Relaxed structures from a DFT study of Ti on Ge's site at the coherent twin boundary on (111) in Ge (Fd-3m)

They can include metastable forms, forms that only their symmetry keeps from distorting, and reference structures, such as a clean host or a free molecule. Many lattices were held, and may come from another functional. Learned potentials proposed many of the starting structures, and made any amorphous part.

A periodic cell with the fault and a point defect at one site (239 Ge and 1 Ti atoms), relaxed in r2SCAN:
240
Lattice="12.0491 -6.9566 0 0 13.9131 0 0 0 32.8123" pbc="T T T"
Ge 6.024 -3.477 2.445
Ge 10.028 -3.471 2.427
Ge 0.001 0 2.447
Ge 4.016 0 2.447
Ge 8.031 0.001 2.445
Ge 2.008 3.477 2.447
Ge 6.038 3.486 2.427
Ge 10.042 3.479 2.445
Ge 0 6.955 2.445
Ge 4.016 6.955 2.445
Ge 8.035 6.957 2.445
Ge 2.008 10.419 2.427
Ge 12.032 -4.627 3.247
Ge 4.035 2.329 3.246
Ge 2.009 12.733 3.247
Ge 8.032 -4.637 3.263
Ge 6.024 -1.158 3.266
Ge 10.04 -1.157 3.262
Ge 8.036 2.32 3.262
Ge 2.009 5.796 3.266
Ge 6.027 5.799 3.262
Ge 10.042 5.798 3.266
Ge 0 9.274 3.263
Ge 4.018 9.273 3.262
Ge 12.008 -4.614 5.7
Ge 6.023 -1.158 5.723
Ge 10.03 -1.147 5.719
Ge 4.062 2.345 5.7
Ge 8.049 2.324 5.719
Ge 2.008 5.795 5.723
Ge 6.037 5.808 5.719
Ge 10.042 5.798 5.723
Ge -0.001 9.26 5.72
Ge 4.022 9.26 5.719
Ge 8.019 9.282 5.72
Ge 2.008 12.704 5.7
Ge 8.031 -2.316 6.545
Ge 12.035 -2.304 6.543
Ge 6.046 1.165 6.544
Ge 8.035 4.639 6.546
Ge 12.044 4.618 6.544
Ge 4.032 4.654 6.544
Ge 2.01 8.113 6.546
Ge 10.021 8.121 6.544
Ge 4.023 11.574 6.543
Ti 2.011 1.16 6.573
Ge 10.042 1.16 6.551
Ge 6.026 8.117 6.551
Ge 10.041 -5.793 9.024
Ge 8.032 -2.318 9.024
Ge 12.046 -2.32 9.024
Ge 6.026 1.164 9.024
Ge 10.041 1.159 9.027
Ge 4.021 4.636 9.024
Ge 8.034 4.639 9.024
Ge 2.009 8.115 9.024
Ge 6.025 8.116 9.027
Ge 0.004 11.592 9.024
Ge 4.014 11.592 9.024
Ge 2.007 1.159 9.082
Ge 8.032 -4.637 9.848
Ge 6.023 -1.159 9.842
Ge 10.039 -1.161 9.848
Ge 8.033 2.32 9.848
Ge 2.008 5.795 9.842
Ge 6.026 5.797 9.849
Ge 10.042 5.798 9.842
Ge 0.001 9.274 9.848
Ge 4.015 9.274 9.848
Ge 12.037 -4.631 9.873
Ge 4.027 2.325 9.873
Ge 2.008 12.74 9.873
Ge 8.032 -4.636 12.305
Ge 12.04 -4.631 12.325
Ge 6.025 -1.158 12.3
Ge 10.04 -1.158 12.305
Ge 4.028 2.325 12.325
Ge 8.036 2.321 12.305
Ge 2.009 5.796 12.3
Ge 6.028 5.799 12.305
Ge 10.043 5.798 12.3
Ge 0.001 9.274 12.305
Ge 4.017 9.274 12.305
Ge 2.009 12.743 12.325
Ge 6.023 -3.477 13.121
Ge 10.032 -3.473 13.133
Ge -0.001 -0.001 13.125
Ge 4.018 -0.001 13.125
Ge 8.031 0.001 13.121
Ge 2.009 3.48 13.126
Ge 6.034 3.484 13.133
Ge 10.043 3.48 13.121
Ge 0.001 6.955 13.121
Ge 4.016 6.955 13.121
Ge 8.035 6.958 13.121
Ge 2.009 10.425 13.133
Ge 6.025 -3.477 15.58
Ge 10.038 -3.475 15.589
Ge 0 0 15.582
Ge 4.019 0 15.583
Ge 8.033 0.001 15.58
Ge 2.009 3.48 15.583
Ge 6.03 3.481 15.589
Ge 10.043 3.479 15.58
Ge 0.001 6.956 15.58
Ge 4.017 6.956 15.58
Ge 8.035 6.957 15.58
Ge 2.009 10.43 15.589
Ge 10.041 -5.797 16.401
Ge 4.017 -2.32 16.401
Ge 8.029 -2.317 16.403
Ge 2.008 1.159 16.398
Ge 6.026 1.16 16.401
Ge 10.041 1.16 16.397
Ge -0.001 4.638 16.401
Ge 4.017 4.638 16.401
Ge 8.037 4.64 16.403
Ge 2.008 8.112 16.403
Ge 6.025 8.116 16.397
Ge 0 11.593 16.4
Ge 10.041 -5.797 18.858
Ge 4.017 -2.319 18.858
Ge 8.031 -2.318 18.86
Ge 2.009 1.159 18.856
Ge 6.026 1.159 18.858
Ge 10.041 1.159 18.856
Ge 0 4.638 18.858
Ge 4.017 4.638 18.858
Ge 8.035 4.639 18.86
Ge 2.009 8.114 18.86
Ge 6.025 8.116 18.856
Ge 0 11.594 18.858
Ge 8.032 -4.638 19.674
Ge 2.008 -1.16 19.673
Ge 6.023 -1.159 19.677
Ge 10.04 -1.159 19.674
Ge 0 2.319 19.673
Ge 4.016 2.318 19.673
Ge 8.033 2.319 19.674
Ge 2.008 5.795 19.676
Ge 6.025 5.797 19.674
Ge 10.042 5.797 19.676
Ge 0 9.274 19.674
Ge 4.016 9.274 19.674
Ge 8.033 -4.638 22.129
Ge 2.009 -1.16 22.128
Ge 6.024 -1.159 22.131
Ge 10.041 -1.159 22.129
Ge 0 2.319 22.128
Ge 4.017 2.319 22.128
Ge 8.034 2.319 22.129
Ge 2.009 5.797 22.131
Ge 6.025 5.798 22.129
Ge 10.042 5.797 22.13
Ge 0 9.275 22.129
Ge 4.017 9.275 22.129
Ge 10.04 -3.479 22.95
Ge 0.001 0 22.949
Ge 4.015 0 22.95
Ge 2.008 3.477 22.95
Ge 6.024 3.478 22.949
Ge 2.008 10.434 22.95
Ge 6.024 -3.479 22.95
Ge 8.032 0 22.951
Ge 10.041 3.478 22.951
Ge -0.001 6.956 22.95
Ge 4.016 6.956 22.951
Ge 8.032 6.956 22.951
Ge 6.023 -3.479 25.428
Ge 10.04 -3.479 25.428
Ge 0 0 25.427
Ge 4.014 0 25.427
Ge 8.032 0 25.428
Ge 2.007 3.477 25.427
Ge 6.024 3.478 25.428
Ge 10.04 3.478 25.428
Ge -0.001 6.956 25.428
Ge 4.016 6.956 25.428
Ge 8.032 6.956 25.428
Ge 2.007 10.434 25.428
Ge 8.032 -4.638 26.249
Ge 2.008 -1.16 26.249
Ge 6.023 -1.159 26.247
Ge 10.041 -1.159 26.25
Ge 0 2.319 26.249
Ge 4.016 2.319 26.249
Ge 8.033 2.319 26.25
Ge 2.008 5.796 26.247
Ge 6.025 5.797 26.25
Ge 10.042 5.798 26.247
Ge 0 9.275 26.249
Ge 4.016 9.275 26.25
Ge 8.031 -4.638 28.705
Ge 2.007 -1.16 28.705
Ge 6.022 -1.159 28.701
Ge 10.04 -1.16 28.705
Ge -0.001 2.318 28.705
Ge 4.015 2.318 28.705
Ge 8.032 2.318 28.705
Ge 2.007 5.794 28.701
Ge 6.024 5.797 28.705
Ge 10.042 5.797 28.701
Ge -0.001 9.274 28.705
Ge 4.016 9.274 28.704
Ge 10.041 -5.797 29.521
Ge 4.016 -2.319 29.521
Ge 8.03 -2.317 29.517
Ge 2.008 1.159 29.523
Ge 6.024 1.159 29.521
Ge 10.041 1.159 29.522
Ge 0 4.637 29.521
Ge 4.016 4.637 29.521
Ge 8.035 4.639 29.518
Ge 2.008 8.112 29.517
Ge 6.024 8.116 29.522
Ge 0 11.594 29.521
Ge 10.041 -5.797 31.979
Ge 4.016 -2.319 31.979
Ge 8.027 -2.316 31.974
Ge 2.008 1.159 31.982
Ge 6.024 1.159 31.979
Ge 10.041 1.159 31.981
Ge 0 4.637 31.979
Ge 4.016 4.637 31.979
Ge 8.038 4.641 31.974
Ge 2.008 8.109 31.974
Ge 6.024 8.116 31.981
Ge 0 11.594 31.979
Ge 6.024 -3.478 32.798
Ge 10.036 -3.475 32.786
Ge 0 0 32.801
Ge 4.017 0 32.8
Ge 8.032 0.001 32.799
Ge 2.009 3.478 32.801
Ge 6.031 3.482 32.786
Ge 10.043 3.478 32.798
Ge 0 6.956 32.798
Ge 4.017 6.955 32.798
Ge 8.034 6.958 32.799
Ge 2.009 10.428 32.786

A periodic cell with the fault and a point defect at one site (239 Ge and 1 Ti atoms), relaxed in r2SCAN:
240
Lattice="12.0491 -6.9566 0 0 13.9131 0 0 0 32.8123" pbc="T T T"
Ge 6.024 -3.477 2.445
Ge 10.042 -3.478 2.445
Ge 0 0 2.447
Ge 4.016 -0.004 2.429
Ge 8.033 0 2.448
Ge 2.005 3.481 2.429
Ge 6.028 3.48 2.429
Ge 10.039 3.478 2.446
Ge 0 6.955 2.445
Ge 4.017 6.957 2.448
Ge 8.032 6.955 2.445
Ge 2.009 10.435 2.445
Ge 4.017 2.319 3.236
Ge 8.034 -4.638 3.26
Ge 2.01 -1.159 3.264
Ge 6.025 -1.159 3.264
Ge 10.042 -1.159 3.265
Ge 0.001 2.32 3.264
Ge 8.032 2.32 3.265
Ge 2.01 5.797 3.264
Ge 6.025 5.797 3.265
Ge 10.042 5.797 3.265
Ge 0.001 9.276 3.26
Ge 4.017 9.276 3.265
Ge 8.034 -4.637 5.715
Ge 12.021 -4.642 5.723
Ge 6.045 -1.182 5.723
Ge 10.046 -1.161 5.722
Ge 8.062 2.315 5.724
Ge 2 5.826 5.723
Ge 6.035 5.824 5.724
Ge 10.039 5.796 5.721
Ge 0.001 9.276 5.715
Ge 4.017 9.281 5.722
Ge 1.991 12.732 5.723
Ti 4.017 2.318 5.767
Ge 4.018 -2.315 6.546
Ge 8.049 -2.333 6.547
Ge 10.061 1.154 6.547
Ge 0.005 4.637 6.546
Ge 8.032 4.637 6.546
Ge 12.036 4.624 6.547
Ge 2.003 8.137 6.547
Ge 6.031 8.136 6.546
Ge 10.023 8.111 6.547
Ge 1.944 1.123 6.566
Ge 6.089 1.123 6.567
Ge 4.017 4.711 6.566
Ge 4.017 -2.319 9.025
Ge 8.036 -2.32 9.025
Ge 1.988 1.148 9.036
Ge 6.047 1.148 9.036
Ge 10.045 1.16 9.025
Ge 0 4.639 9.025
Ge 8.035 4.639 9.025
Ge 4.017 4.663 9.036
Ge 2.009 8.12 9.025
Ge 6.027 8.12 9.024
Ge 10.039 8.116 9.025
Ge -0.001 11.593 9.025
Ge 8.033 -4.637 9.849
Ge 10.04 -1.159 9.849
Ge 4.016 2.319 9.828
Ge 10.041 5.797 9.848
Ge 0 9.276 9.849
Ge 4.017 9.275 9.849
Ge 12.04 -4.634 9.855
Ge 6.025 -1.168 9.855
Ge 8.042 2.323 9.855
Ge 2.001 5.803 9.855
Ge 6.032 5.803 9.855
Ge 2.007 12.745 9.855
Ge 8.034 -4.637 12.305
Ge 12.048 -4.635 12.309
Ge 2.01 -1.162 12.309
Ge 6.025 -1.161 12.309
Ge 10.041 -1.158 12.305
Ge 4.017 2.32 12.29
Ge 8.036 2.321 12.309
Ge 2.007 5.799 12.309
Ge 6.028 5.799 12.309
Ge 10.043 5.798 12.304
Ge 0.001 9.276 12.305
Ge 4.017 9.275 12.305
Ge 10.039 -3.476 13.125
Ge 0.001 0.001 13.123
Ge 4.017 0.003 13.12
Ge 8.033 0.001 13.123
Ge 12.047 0.002 13.125
Ge 2.011 3.477 13.12
Ge 6.022 3.477 13.12
Ge 10.044 3.48 13.124
Ge 4.017 6.956 13.123
Ge 8.036 6.958 13.125
Ge 2.009 10.432 13.125
Ge 6.025 10.432 13.125
Ge 6.025 -3.479 15.582
Ge 10.04 -3.477 15.582
Ge 0.001 0.001 15.581
Ge 4.017 0.001 15.579
Ge 8.033 0.001 15.581
Ge 2.009 3.479 15.579
Ge 6.025 3.479 15.578
Ge 10.043 3.48 15.582
Ge 0 6.958 15.582
Ge 4.017 6.957 15.581
Ge 8.035 6.958 15.582
Ge 2.009 10.434 15.582
Ge 10.042 -5.796 16.4
Ge 4.016 -2.318 16.398
Ge 8.032 -2.318 16.4
Ge 2.009 1.16 16.398
Ge 6.024 1.16 16.397
Ge 10.04 1.16 16.4
Ge 0 4.638 16.398
Ge 4.016 4.637 16.398
Ge 8.033 4.638 16.397
Ge 2.008 8.115 16.4
Ge 6.025 8.115 16.4
Ge 0.001 11.595 16.4
Ge 10.041 -5.797 18.857
Ge 4.016 -2.319 18.856
Ge 8.032 -2.318 18.857
Ge 2.008 1.16 18.856
Ge 6.025 1.16 18.856
Ge 10.041 1.16 18.857
Ge 0 4.638 18.856
Ge 4.016 4.638 18.856
Ge 8.033 4.638 18.855
Ge 2.008 8.116 18.857
Ge 6.025 8.116 18.857
Ge 0 11.595 18.857
Ge 8.032 -4.638 19.674
Ge 2.008 -1.159 19.673
Ge 6.023 -1.159 19.673
Ge 10.04 -1.159 19.673
Ge 0 2.319 19.673
Ge 4.016 2.319 19.673
Ge 8.032 2.319 19.673
Ge 2.008 5.796 19.673
Ge 6.024 5.796 19.673
Ge 10.04 5.797 19.673
Ge -0.001 9.275 19.674
Ge 4.016 9.275 19.674
Ge 8.033 -4.638 22.129
Ge 2.009 -1.16 22.128
Ge 6.024 -1.159 22.128
Ge 10.041 -1.159 22.128
Ge 0 2.32 22.128
Ge 4.016 2.319 22.128
Ge 8.033 2.319 22.128
Ge 2.008 5.797 22.128
Ge 6.025 5.797 22.128
Ge 10.041 5.797 22.128
Ge 0 9.276 22.129
Ge 4.016 9.276 22.129
Ge 6.024 -3.479 22.949
Ge 10.04 -3.479 22.95
Ge -0.001 0 22.948
Ge 8.032 0 22.949
Ge 6.023 3.478 22.95
Ge 10.04 3.478 22.95
Ge -0.001 6.956 22.949
Ge 4.015 6.956 22.949
Ge 8.032 6.956 22.95
Ge 2.007 10.434 22.95
Ge 4.016 0 22.95
Ge 2.008 3.478 22.95
Ge 10.04 -3.479 25.428
Ge 0 0 25.426
Ge 4.015 -0.001 25.428
Ge 8.031 0 25.426
Ge 12.048 0 25.427
Ge 2.007 3.478 25.428
Ge 6.023 3.478 25.428
Ge 10.04 3.478 25.428
Ge 4.015 6.955 25.426
Ge 8.032 6.956 25.428
Ge 2.007 10.434 25.428
Ge 6.023 10.434 25.427
Ge 8.033 -4.638 26.249
Ge 2.008 -1.16 26.249
Ge 6.025 -1.16 26.249
Ge 10.04 -1.159 26.248
Ge 0 2.319 26.249
Ge 4.016 2.319 26.25
Ge 8.033 2.319 26.249
Ge 2.008 5.797 26.249
Ge 6.024 5.797 26.249
Ge 10.042 5.798 26.247
Ge 0 9.275 26.249
Ge 4.016 9.274 26.248
Ge 8.032 -4.638 28.705
Ge 12.048 -4.638 28.704
Ge 2.007 -1.16 28.704
Ge 6.024 -1.16 28.704
Ge 10.037 -1.158 28.702
Ge 4.015 2.318 28.706
Ge 8.032 2.318 28.704
Ge 2.007 5.797 28.704
Ge 6.024 5.797 28.704
Ge 10.043 5.798 28.702
Ge -0.001 9.275 28.705
Ge 4.015 9.272 28.702
Ge 10.041 -5.797 29.522
Ge 8.032 -2.319 29.523
Ge 12.046 -2.317 29.516
Ge 2.008 1.159 29.522
Ge 6.025 1.159 29.522
Ge 10.041 1.16 29.523
Ge 4.016 4.638 29.522
Ge 8.036 4.639 29.516
Ge 2.008 8.115 29.522
Ge 6.024 8.115 29.522
Ge 0 11.594 29.522
Ge 4.016 11.591 29.516
Ge 10.041 -5.797 31.981
Ge 8.031 -2.319 31.981
Ge 12.042 -2.315 31.973
Ge 2.007 1.159 31.981
Ge 6.025 1.159 31.98
Ge 10.04 1.16 31.981
Ge 4.016 4.639 31.98
Ge 8.039 4.641 31.973
Ge 2.008 8.115 31.981
Ge 6.025 8.114 31.981
Ge 0.001 11.594 31.981
Ge 4.016 11.586 31.973
Ge 6.025 -3.48 32.799
Ge 10.04 -3.477 32.798
Ge 0 0 32.801
Ge 4.017 -0.009 32.786
Ge 8.034 0 32.801
Ge 2.001 3.483 32.786
Ge 6.033 3.483 32.786
Ge 10.043 3.479 32.799
Ge -0.001 6.957 32.799
Ge 4.017 6.957 32.801
Ge 8.034 6.957 32.799
Ge 2.009 10.434 32.798

A periodic cell with the fault and a point defect at one site (239 Ge and 1 Ti atoms), relaxed in r2SCAN:
240
Lattice="12.0491 -6.9566 0 0 13.9131 0 0 0 32.8123" pbc="T T T"
Ge 10.025 -3.472 2.446
Ge 4.015 -0.06 2.424
Ge 0 0 2.448
Ge 8.03 0.001 2.448
Ge 12.036 0.013 2.445
Ge 1.955 3.507 2.424
Ge 6.074 3.507 2.425
Ge 10.056 3.483 2.446
Ge 4.015 6.953 2.448
Ge 8.044 6.968 2.446
Ge 2.005 10.418 2.446
Ge 6.028 10.417 2.445
Ge 8.032 -4.638 3.269
Ge 12.025 -4.633 3.263
Ge 6.031 -1.183 3.263
Ge 10.037 -1.157 3.267
Ti 4.013 2.317 3.264
Ge 8.055 2.324 3.264
Ge 1.991 5.814 3.263
Ge 6.04 5.813 3.264
Ge 10.042 5.798 3.268
Ge -0.001 9.276 3.269
Ge 4.016 9.271 3.267
Ge 2 12.731 3.263
Ge 8.033 -4.638 5.724
Ge 2.01 -1.158 5.723
Ge 6.022 -1.159 5.723
Ge 10.04 -1.159 5.724
Ge 0.002 2.32 5.724
Ge 8.031 2.32 5.724
Ge 2.008 5.795 5.723
Ge 6.025 5.795 5.724
Ge 10.041 5.797 5.724
Ge 0 9.276 5.724
Ge 4.016 9.274 5.724
Ge 4.016 2.318 5.781
Ge 10.044 -5.795 6.545
Ge 4.017 -2.32 6.547
Ge 8.032 -2.317 6.545
Ge 10.041 1.161 6.545
Ge 0 4.639 6.547
Ge 8.034 4.638 6.547
Ge 2.009 8.114 6.545
Ge 6.026 8.115 6.545
Ge 0.003 11.596 6.545
Ge 2.001 1.155 6.571
Ge 6.033 1.155 6.571
Ge 4.017 4.647 6.571
Ge 10.041 -5.797 9.025
Ge 4.017 -2.319 9.027
Ge 8.034 -2.319 9.025
Ge 2 1.155 9.046
Ge 6.034 1.155 9.046
Ge 10.043 1.16 9.025
Ge 0 4.639 9.026
Ge 4.017 4.648 9.045
Ge 8.034 4.638 9.027
Ge 2.009 8.117 9.025
Ge 6.026 8.117 9.025
Ge 0 11.594 9.025
Ge 8.033 -4.638 9.847
Ge 10.04 -1.159 9.847
Ge 4.016 2.319 9.847
Ge 10.041 5.797 9.847
Ge 0 9.275 9.848
Ge 4.016 9.275 9.847
Ge 12.043 -4.635 9.855
Ge 6.025 -1.166 9.855
Ge 8.039 2.321 9.855
Ge 2.003 5.801 9.855
Ge 6.03 5.801 9.855
Ge 2.007 12.747 9.855
Ge 8.034 -4.637 12.304
Ge 2.01 -1.162 12.309
Ge 6.026 -1.162 12.309
Ge 10.041 -1.158 12.303
Ge -0.001 2.321 12.309
Ge 4.018 2.32 12.303
Ge 8.037 2.321 12.309
Ge 2.007 5.799 12.309
Ge 6.028 5.799 12.309
Ge 10.043 5.798 12.303
Ge 0.002 9.276 12.304
Ge 4.018 9.275 12.303
Ge 10.039 -3.477 13.124
Ge 0.001 0 13.122
Ge 4.017 0.001 13.123
Ge 8.033 0 13.122
Ge 12.047 0.001 13.124
Ge 2.009 3.478 13.123
Ge 6.025 3.478 13.122
Ge 10.044 3.48 13.124
Ge 4.017 6.956 13.122
Ge 8.036 6.958 13.124
Ge 2.009 10.433 13.124
Ge 6.025 10.432 13.124
Ge 6.026 -3.479 15.581
Ge 10.041 -3.477 15.581
Ge 0.001 0.001 15.58
Ge 4.017 0 15.58
Ge 8.034 0 15.58
Ge 2.009 3.479 15.58
Ge 6.026 3.479 15.58
Ge 10.043 3.479 15.581
Ge 0 6.958 15.581
Ge 4.017 6.957 15.58
Ge 8.035 6.958 15.581
Ge 2.009 10.434 15.581
Ge 10.042 -5.797 16.399
Ge 4.017 -2.319 16.398
Ge 8.032 -2.319 16.399
Ge 2.009 1.159 16.398
Ge 6.025 1.159 16.398
Ge 10.04 1.16 16.399
Ge 0 4.638 16.398
Ge 4.017 4.638 16.398
Ge 8.033 4.638 16.398
Ge 2.008 8.115 16.399
Ge 6.025 8.115 16.399
Ge 0.001 11.595 16.399
Ge 10.042 -5.797 18.856
Ge 4.017 -2.319 18.855
Ge 8.033 -2.318 18.856
Ge 2.009 1.16 18.856
Ge 6.025 1.16 18.856
Ge 10.041 1.16 18.856
Ge 0 4.638 18.855
Ge 4.017 4.638 18.856
Ge 8.034 4.638 18.855
Ge 2.009 8.115 18.856
Ge 6.025 8.115 18.856
Ge 0.001 11.595 18.856
Ge 8.033 -4.638 19.672
Ge 2.009 -1.16 19.673
Ge 6.024 -1.16 19.672
Ge 10.041 -1.16 19.672
Ge 0 2.319 19.673
Ge 4.016 2.319 19.673
Ge 8.032 2.319 19.673
Ge 2.008 5.796 19.673
Ge 6.025 5.796 19.673
Ge 10.041 5.797 19.673
Ge 0 9.275 19.672
Ge 4.016 9.275 19.672
Ge 8.034 -4.637 22.127
Ge 2.01 -1.159 22.127
Ge 6.025 -1.159 22.127
Ge 10.042 -1.159 22.127
Ge 0.002 2.32 22.127
Ge 4.017 2.319 22.128
Ge 8.034 2.32 22.127
Ge 2.009 5.797 22.127
Ge 6.026 5.797 22.127
Ge 10.042 5.798 22.127
Ge 0.001 9.276 22.127
Ge 4.017 9.275 22.127
Ge 6.025 -3.478 22.947
Ge 10.041 -3.478 22.948
Ge 0.001 0.001 22.946
Ge 4.017 0 22.95
Ge 8.032 0.001 22.947
Ge 2.009 3.478 22.95
Ge 6.025 3.478 22.95
Ge 10.041 3.478 22.948
Ge 0 6.957 22.947
Ge 4.017 6.955 22.947
Ge 8.033 6.957 22.949
Ge 2.008 10.435 22.948
Ge 6.024 -3.479 25.425
Ge 10.04 -3.478 25.426
Ge 0.002 0.001 25.423
Ge 4.016 0 25.428
Ge 8.031 0.001 25.423
Ge 2.008 3.478 25.428
Ge 6.024 3.478 25.428
Ge 10.041 3.478 25.427
Ge 0 6.957 25.425
Ge 4.016 6.954 25.423
Ge 8.033 6.957 25.427
Ge 2.008 10.434 25.426
Ge 8.033 -4.637 26.248
Ge 2.009 -1.159 26.247
Ge 6.026 -1.159 26.247
Ge 10.039 -1.157 26.243
Ge 0.001 2.319 26.248
Ge 8.034 2.319 26.248
Ge 2.009 5.798 26.247
Ge 6.025 5.798 26.248
Ge 10.044 5.799 26.244
Ge 0.001 9.276 26.248
Ge 4.017 9.273 26.243
Ge 4.017 2.319 26.251
Ge 8.032 -4.638 28.703
Ge 2.007 -1.16 28.702
Ge 6.024 -1.16 28.702
Ge 10.034 -1.156 28.697
Ge -0.001 2.319 28.703
Ge 4.015 2.318 28.706
Ge 8.032 2.319 28.703
Ge 2.007 5.796 28.702
Ge 6.024 5.796 28.703
Ge 10.046 5.8 28.697
Ge -0.001 9.275 28.703
Ge 4.016 9.268 28.697
Ge 10.041 -5.796 29.521
Ge 8.032 -2.319 29.521
Ge 12.042 -2.315 29.508
Ge 2.008 1.159 29.523
Ge 6.025 1.159 29.524
Ge 10.04 1.16 29.521
Ge 4.016 4.638 29.523
Ge 8.039 4.642 29.509
Ge 2.008 8.115 29.521
Ge 6.025 8.115 29.521
Ge 0.001 11.594 29.521
Ge 4.016 11.587 29.508
Ge 10.041 -5.797 31.98
Ge 8.031 -2.318 31.98
Ge 12.035 -2.312 31.962
Ge 2.007 1.159 31.982
Ge 6.024 1.159 31.982
Ge 10.039 1.159 31.98
Ge 4.015 4.637 31.982
Ge 8.044 4.644 31.962
Ge 2.008 8.114 31.98
Ge 6.023 8.114 31.98
Ge 0 11.594 31.98
Ge 4.015 11.578 31.962
Ge 10.039 -3.478 32.798
Ge 0 0 32.801
Ge 4.016 -0.021 32.781
Ge 8.032 0 32.801
Ge 12.048 0.001 32.798
Ge 1.99 3.488 32.782
Ge 6.042 3.488 32.782
Ge 10.042 3.479 32.798
Ge 4.016 6.956 32.801
Ge 8.034 6.958 32.798
Ge 2.008 10.433 32.798
Ge 6.025 10.433 32.798
